Relaxed structures from a DFT study of the reaction Ga (adatom) + In (top layer) → Ga (top layer) + In (adatom) (an adatom's exchange into the top layer) on clean InN(11-20)

They can include metastable forms and reference structures, such as a clean host or a free molecule. Learned potentials proposed many of the starting structures, and made any amorphous part.

A slab (GaH16In40N40, net moment 1 μB), relaxed in r2SCAN+rVV10 with the first 32 atoms held:
97
Lattice="12.2549 0 0 0 11.4112 0 0 0 22.5" pbc="T T F"
H 4.277 2.294 6
H 10.405 2.294 6
H 1.85 5.147 6
H 7.978 5.147 6
H 4.277 8 6
H 10.405 8 6
H 1.85 10.852 6
H 7.978 10.852 6
H 1.5 2.487 6.607
H 7.627 2.487 6.607
H 4.628 5.34 6.607
H 10.755 5.34 6.607
H 1.5 8.193 6.607
H 7.627 8.193 6.607
H 4.628 11.046 6.607
H 10.755 11.046 6.607
In 1.021 0 7.436
In 7.149 0 7.436
N 1.021 2.165 7.436
N 7.149 2.165 7.436
In 5.106 2.853 7.436
In 11.234 2.853 7.436
N 5.106 5.018 7.436
N 11.234 5.018 7.436
In 1.021 5.706 7.436
In 7.149 5.706 7.436
N 1.021 7.87 7.436
N 7.149 7.87 7.436
In 5.106 8.558 7.436
In 11.234 8.558 7.436
N 5.106 10.723 7.436
N 11.234 10.723 7.436
In 4.045 0.039 9.185
In 10.193 0.033 9.201
N 4.108 2.202 9.225
N 10.242 2.197 9.228
In 2.065 2.89 9.198
In 8.208 2.895 9.182
N 2.01 5.053 9.235
N 8.149 5.06 9.228
In 4.049 5.741 9.195
In 10.196 5.753 9.199
N 4.109 7.903 9.229
N 10.254 7.915 9.243
In 2.064 8.596 9.201
In 8.21 8.589 9.194
N 2.006 10.759 9.235
N 8.147 10.751 9.23
N 7.166 2.214 10.938
N 5.079 10.766 10.947
In 1.001 0.039 10.994
In 7.12 0.05 10.954
N 1.049 2.208 10.969
In 5.119 2.904 10.967
In 11.257 2.892 10.975
N 5.072 5.074 10.979
N 11.215 5.06 10.967
In 7.123 5.743 10.964
In 1.006 5.753 10.99
N 1.067 7.92 10.985
N 7.155 7.916 10.975
In 5.101 8.602 10.979
In 11.272 8.607 11.014
N 11.201 10.774 10.981
N 4.074 2.206 12.74
N 10.225 2.188 12.749
In 8.204 2.861 12.749
N 8.17 5.03 12.743
In 8.225 8.619 12.72
In 10.186 0.024 12.814
In 4.07 0.052 12.758
In 2.045 2.894 12.796
N 2.021 5.059 12.787
In 4.05 5.73 12.808
In 10.203 5.755 12.778
N 4.11 7.901 12.808
N 10.224 7.912 12.761
In 2.029 8.592 12.84
N 2.06 10.751 12.771
N 8.11 10.784 12.805
Ga 6.93 0.202 14.067
In 0.823 0.143 14.33
In 5.299 2.951 14.314
In 11.417 3.004 14.334
In 6.967 5.806 14.292
In 5.337 8.779 14.295
N 7.143 2.003 14.389
In 0.809 5.896 14.361
N 5.281 10.824 14.416
N 11.193 10.748 14.538
N 1.064 2.188 14.55
N 5.088 5.003 14.551
N 11.166 5.044 14.55
N 0.996 7.932 14.564
N 7.25 7.881 14.573
In 11.254 8.646 14.593
In 8.668 8.362 16.247
